Relaxed crystal structures

Sc2ZrTe4 (C2/m), relaxed in r2SCAN+rVV10:
{"group": "C2/m", "cell": {"a": 15.043, "b": 4.119, "c": 7.284, "beta": 118.62}, "sites": [["Sc", "4i", 0.248, 0, 0.2259], ["Zr", "2a", 0, 0, 0], ["Te", "4i", 0.1175, 0, 0.7788], ["Te", "4i", 0.373, 0, 0.6987]]}

RbSc3Te4 (P63/mmc), relaxed in r2SCAN+rVV10:
{"group": "P6_3/mmc", "cell": {"a": 4.22, "c": 30.323}, "sites": [["Rb", "2c", "1/3", "2/3", 0.25], ["Sc", "2a", 0, 0, 0], ["Sc", "4f", "1/3", "2/3", 0.6107], ["Te", "4e", 0, 0, 0.1638], ["Te", "4f", "1/3", "2/3", 0.0548]]}

CaSc2Te3 (P-3m1), relaxed in r2SCAN+rVV10:
{"group": "P-3m1", "cell": {"a": 4.263, "c": 10.384}, "sites": [["Ca", "1a", 0, 0, 0], ["Sc", "2d", "1/3", "2/3", 0.6484], ["Te", "2d", "1/3", "2/3", 0.1846], ["Te", "1b", 0, 0, 0.5]]}
